Relaxed structures: P63mc InN(11-20) on I4/mmm Ba2SnO4(001)

1 cell of InN(11-20) on 2 of Ba2SnO4(001), with [1-100] along [1-10]; the film is strained by +2.4% and −4.4% in the plane and +1.4% along its normal. The learned potential PET-MAD placed the film on the substrate, for up to three pairs of terminations. DFT then relaxed up to 6 Å on each side of the interface, with the rest of the substrate held and the rest of the film rigid, and the same atoms of each slab alone.

The interface (12 Ba, 26 In, 26 N, 24 O and 6 Sn atoms), relaxed in r2SCAN+rVV10:
94
Lattice="4.1438 4.1438 0 -4.1438 4.1438 0 0 0 56" pbc="T T F"
O -0.004 0.003 7.434
O -0.004 4.147 7.434
Ba -2.071 2.072 7.531
Ba 2.072 2.072 7.531
O -0.002 2.074 9.476
O -2.075 4.144 9.475
Sn -0.004 4.145 9.473
O 2.069 4.144 9.475
Sn 4.14 4.145 9.473
O -0.002 6.217 9.476
Ba 2.067 2.071 11.418
Ba 2.067 6.215 11.418
O -0.001 0.005 11.542
O -0.001 4.149 11.542
O -2.072 2.072 14.038
O 2.072 2.072 14.038
Ba 0 0 14.163
Ba 0 4.144 14.163
Sn -2.072 2.072 16.109
O 0 2.072 16.109
Sn 2.072 2.072 16.109
O -2.072 4.144 16.109
O 2.072 4.144 16.109
O 0 6.216 16.109
Ba 0 0 18.055
Ba 0 4.144 18.055
O -2.072 2.072 18.18
O 2.072 2.072 18.18
O 0.024 4.164 20.687
O -0.018 8.265 20.687
Ba 2.07 2.08 20.802
Ba 2.065 6.218 20.802
O -0.029 2.074 22.706
O -2.072 4.174 22.706
Sn 4.137 4.141 22.752
Sn 0.004 4.152 22.752
O 2.072 4.156 22.769
O -0.011 6.217 22.769
Ba 2.008 2.041 24.662
Ba -2.039 2.137 24.662
O -0.006 4.07 24.852
O -4.069 4.152 24.852
In 3.67 3.936 27.054
In 0.209 4.619 27.054
N 2.174 5.416 27.079
N -1.27 6.116 27.08
In 1.675 1.848 28.812
In -1.846 2.472 28.812
N 0.108 3.349 28.78
N -3.347 4.038 28.78
In 3.732 3.907 30.585
In 0.238 4.558 30.584
N 2.195 5.438 30.614
N -1.292 6.095 30.615
In 1.651 1.831 32.386
In -1.829 2.494 32.384
N 0.126 3.381 32.385
N -3.378 4.02 32.386
In 3.723 3.903 34.181
In 0.243 4.566 34.18
N 2.198 5.452 34.18
N -1.306 6.092 34.181
In 1.651 1.831 35.976
In -1.829 2.494 35.975
N 0.126 3.381 35.975
N -3.378 4.02 35.976
In 3.723 3.903 37.771
In 0.243 4.566 37.77
N 2.198 5.452 37.77
N -1.306 6.092 37.771
In 1.651 1.831 39.566
In -1.829 2.494 39.565
N 0.126 3.381 39.565
N -3.378 4.02 39.566
In 3.723 3.903 41.362
In 0.243 4.566 41.36
N 2.198 5.452 41.361
N -1.306 6.092 41.361
In 1.651 1.831 43.157
In -1.829 2.494 43.156
N 0.126 3.381 43.156
N -3.378 4.02 43.157
In 3.708 3.9 44.926
In 0.247 4.582 44.924
N 2.202 5.468 44.959
N -1.322 6.088 44.96
N 0.142 3.393 46.742
N -3.391 4.006 46.743
In 1.626 1.806 46.777
In -1.803 2.522 46.775
In 3.462 3.871 48.327
In 0.275 4.828 48.326
N 2.228 5.498 48.57
N -1.35 6.062 48.572

The strained slab of P63mc InN(11-20) alone (26 In and 26 N atoms), relaxed in r2SCAN+rVV10:
52
Lattice="4.1438 4.1438 0 -4.1438 4.1438 0 0 0 35.84" pbc="T T F"
N 2.205 5.515 7.12
N -1.365 6.088 7.12
In 3.463 3.896 7.343
In 0.254 4.83 7.343
In 1.616 1.829 8.916
In -1.824 2.534 8.915
N 0.124 3.405 8.946
N -3.399 4.026 8.946
N 2.19 5.482 10.736
N -1.333 6.103 10.737
In 3.698 3.916 10.757
In 0.233 4.596 10.756
In 1.639 1.846 12.535
In -1.841 2.509 12.534
N 0.114 3.396 12.534
N -3.39 4.035 12.535
In 3.711 3.918 14.33
In 0.231 4.581 14.329
N 2.186 5.468 14.329
N -1.318 6.107 14.33
In 1.639 1.846 16.125
In -1.841 2.509 16.124
N 0.114 3.396 16.124
N -3.39 4.035 16.125
In 3.711 3.918 17.92
In 0.231 4.581 17.919
N 2.186 5.468 17.919
N -1.318 6.107 17.92
In 1.639 1.846 19.715
In -1.841 2.509 19.714
N 0.114 3.396 19.714
N -3.39 4.035 19.715
In 3.711 3.918 21.511
In 0.231 4.581 21.509
N 2.186 5.468 21.51
N -1.318 6.107 21.511
In 1.639 1.846 23.306
In -1.841 2.509 23.305
N 0.114 3.396 23.305
N -3.39 4.035 23.306
In 3.696 3.915 25.075
In 0.235 4.597 25.073
N 2.19 5.484 25.108
N -1.334 6.103 25.109
In 1.614 1.821 26.926
In -1.815 2.537 26.924
N 0.13 3.408 26.891
N -3.403 4.021 26.892
In 3.45 3.886 28.476
In 0.264 4.843 28.475
N 2.216 5.513 28.719
N -1.362 6.077 28.721
